Relaxed structures: Fm-3m Cu(100) on Fm-3m LaS(100)

13 cells of Cu(100) on 5 of LaS(100), with [05-1] along [01-3]; the film is strained by +1.9% and +1.9% in the plane and −2.8% along its normal. The learned potential PET-MAD placed the film on the substrate, for up to three pairs of terminations. DFT then relaxed up to 6 Å on each side of the interface, with the rest of the substrate held and the rest of the film rigid, and the same atoms of each slab alone.

The interface (Cu91La20S20), relaxed in r2SCAN+rVV10:
131
Lattice="4.1477 8.2953 0 -8.2953 4.1477 0 0 0 35.84" pbc="T T F"
S -0.001 0.006 7.007
S -4.149 4.153 7.007
S -0.001 4.153 7.007
S -4.149 8.301 7.007
S -0.001 8.301 7.007
La -2.076 2.08 7.254
La -6.224 6.227 7.254
La -2.076 6.227 7.254
La 2.072 6.227 7.254
La -2.076 10.375 7.254
La 0 0.004 10.052
S -2.076 2.078 10.06
La -4.148 4.152 10.052
La 0 4.152 10.052
S -6.223 6.226 10.06
S -2.076 6.226 10.06
S 2.072 6.226 10.06
La -4.148 8.3 10.052
La 0 8.3 10.052
S -2.076 10.374 10.06
La -2.073 10.371 12.938
La -2.076 2.081 12.97
S 0.002 4.15 13.043
La -6.226 6.22 12.972
La -2.068 6.227 12.97
La 2.079 6.219 12.972
S -0.004 0.002 13.053
S -4.147 4.156 13.054
S -4.147 8.291 13.053
S 0.007 8.297 13.054
S -2.073 10.369 15.738
S -2.079 2.114 15.828
S -6.26 6.215 15.835
S -2.034 6.231 15.828
S 2.085 6.184 15.835
La -4.169 4.154 16.13
La 0 4.151 16.088
La -4.123 8.288 16.127
La 0.009 8.32 16.13
La -4.152 12.421 16.128
Cu -2.203 2.899 18.535
Cu 2.242 5.446 18.522
Cu -6.999 6.097 18.52
Cu -1.251 6.394 18.537
Cu -0.954 0.638 18.748
Cu -5.743 3.844 18.722
Cu -3.514 5.147 18.745
Cu 0.995 7.707 18.749
Cu -2.512 8.643 18.717
Cu -0.305 9.934 18.719
Cu -3.801 10.851 18.72
Cu 0.02 4.172 18.793
Cu -4.74 7.346 18.752
Cu -0.449 2.401 20.359
Cu -3.948 3.366 20.381
Cu 1.79 3.7 20.358
Cu -7.469 4.352 20.379
Cu -1.75 4.643 20.361
Cu -5.276 5.61 20.395
Cu 0.494 5.941 20.361
Cu -2.978 6.881 20.397
Cu 2.73 7.17 20.395
Cu -0.786 8.14 20.381
Cu -4.307 9.126 20.38
Cu 1.459 9.468 20.397
Cu -2.053 10.392 20.424
Cu -0.935 0.66 22.102
Cu -2.2 2.899 22.108
Cu -5.718 3.855 22.11
Cu 0.021 4.171 22.086
Cu -3.491 5.127 22.103
Cu 2.242 5.443 22.108
Cu -7.002 6.098 22.108
Cu -1.251 6.392 22.108
Cu -4.764 7.364 22.102
Cu 0.977 7.682 22.103
Cu -2.537 8.636 22.111
Cu -0.296 9.91 22.111
Cu -3.81 10.877 22.11
Cu -0.458 2.417 23.84
Cu -3.967 3.374 23.84
Cu 1.776 3.693 23.84
Cu -7.477 4.331 23.84
Cu -1.734 4.65 23.84
Cu -5.243 5.607 23.84
Cu 0.499 5.926 23.84
Cu -3.01 6.883 23.84
Cu 2.733 7.202 23.84
Cu -0.777 8.159 23.84
Cu -4.286 9.117 23.84
Cu 1.457 9.436 23.84
Cu -2.053 10.393 23.84
Cu -0.937 0.662 25.542
Cu -2.213 2.896 25.542
Cu -5.723 3.853 25.542
Cu 0.02 4.172 25.542
Cu -3.489 5.129 25.542
Cu 2.254 5.448 25.542
Cu -6.999 6.086 25.542
Cu -1.256 6.405 25.542
Cu -4.765 7.362 25.542
Cu 0.978 7.682 25.542
Cu -2.532 8.639 25.542
Cu -0.299 9.915 25.542
Cu -3.808 10.872 25.542
Cu -0.46 2.416 27.275
Cu -3.97 3.373 27.275
Cu 1.773 3.692 27.275
Cu -7.479 4.33 27.275
Cu -1.736 4.649 27.275
Cu -5.246 5.606 27.275
Cu 0.497 5.925 27.275
Cu -3.012 6.883 27.275
Cu 2.731 7.202 27.275
Cu -0.779 8.159 27.275
Cu -4.289 9.116 27.275
Cu 1.454 9.435 27.275
Cu -2.055 10.392 27.275
Cu -0.94 0.661 28.945
Cu -2.216 2.894 28.945
Cu -5.725 3.852 28.945
Cu 0.018 4.171 28.945
Cu -3.492 5.128 28.945
Cu 2.251 5.447 28.945
Cu -7.002 6.085 28.945
Cu -1.259 6.404 28.945
Cu -4.768 7.361 28.945
Cu 0.975 7.68 28.945
Cu -2.535 8.637 28.945
Cu -0.301 9.914 28.945
Cu -3.811 10.871 28.945

The strained slab of Fm-3m Cu(100) alone (Cu91), relaxed in r2SCAN+rVV10:
91
Lattice="4.1477 8.2953 0 -8.2953 4.1477 0 0 0 24" pbc="T T F"
Cu -0.937 0.66 6.853
Cu -2.214 2.894 6.854
Cu -5.722 3.851 6.855
Cu 0.02 4.17 6.854
Cu -3.489 5.128 6.854
Cu 2.252 5.447 6.854
Cu -6.999 6.084 6.854
Cu -1.256 6.403 6.854
Cu -4.765 7.361 6.854
Cu 0.976 7.681 6.854
Cu -2.53 8.636 6.855
Cu -0.299 9.913 6.855
Cu -3.808 10.869 6.854
Cu -0.458 2.415 8.537
Cu -3.967 3.373 8.538
Cu 1.775 3.691 8.536
Cu -7.477 4.33 8.537
Cu -1.734 4.648 8.538
Cu -5.244 5.606 8.537
Cu 0.499 5.925 8.537
Cu -3.01 6.882 8.538
Cu 2.732 7.201 8.537
Cu -0.776 8.158 8.539
Cu -4.287 9.115 8.537
Cu 1.457 9.434 8.538
Cu -2.054 10.392 8.538
Cu -0.936 0.66 10.27
Cu -2.212 2.894 10.27
Cu -5.723 3.851 10.27
Cu 0.021 4.17 10.27
Cu -3.489 5.127 10.27
Cu 2.254 5.446 10.27
Cu -6.999 6.085 10.27
Cu -1.255 6.403 10.27
Cu -4.765 7.361 10.27
Cu 0.978 7.679 10.27
Cu -2.532 8.637 10.27
Cu -0.298 9.913 10.27
Cu -3.808 10.87 10.27
Cu -0.458 2.415 12.001
Cu -3.967 3.372 12.001
Cu 1.776 3.691 12.001
Cu -7.477 4.329 12.001
Cu -1.734 4.649 12.001
Cu -5.243 5.606 12.001
Cu 0.5 5.925 12.001
Cu -3.01 6.882 12.001
Cu 2.733 7.201 12.001
Cu -0.777 8.158 12.001
Cu -4.286 9.115 12.001
Cu 1.457 9.434 12.001
Cu -2.053 10.391 12.001
Cu -0.937 0.661 13.703
Cu -2.213 2.894 13.703
Cu -5.722 3.852 13.703
Cu 0.021 4.171 13.703
Cu -3.489 5.128 13.703
Cu 2.254 5.447 13.703
Cu -6.999 6.085 13.703
Cu -1.256 6.404 13.703
Cu -4.765 7.361 13.703
Cu 0.978 7.68 13.703
Cu -2.532 8.637 13.703
Cu -0.298 9.914 13.703
Cu -3.808 10.871 13.703
Cu -0.46 2.414 15.437
Cu -3.969 3.372 15.437
Cu 1.774 3.691 15.437
Cu -7.479 4.329 15.437
Cu -1.736 4.648 15.437
Cu -5.246 5.605 15.437
Cu 0.497 5.924 15.437
Cu -3.012 6.881 15.437
Cu 2.731 7.2 15.437
Cu -0.779 8.157 15.437
Cu -4.288 9.114 15.437
Cu 1.454 9.434 15.437
Cu -2.055 10.391 15.437
Cu -0.939 0.66 17.106
Cu -2.216 2.893 17.106
Cu -5.725 3.85 17.106
Cu 0.018 4.169 17.106
Cu -3.492 5.126 17.106
Cu 2.251 5.445 17.106
Cu -7.001 6.083 17.106
Cu -1.258 6.403 17.106
Cu -4.768 7.36 17.106
Cu 0.975 7.679 17.106
Cu -2.535 8.636 17.106
Cu -0.301 9.912 17.106
Cu -3.811 10.869 17.106
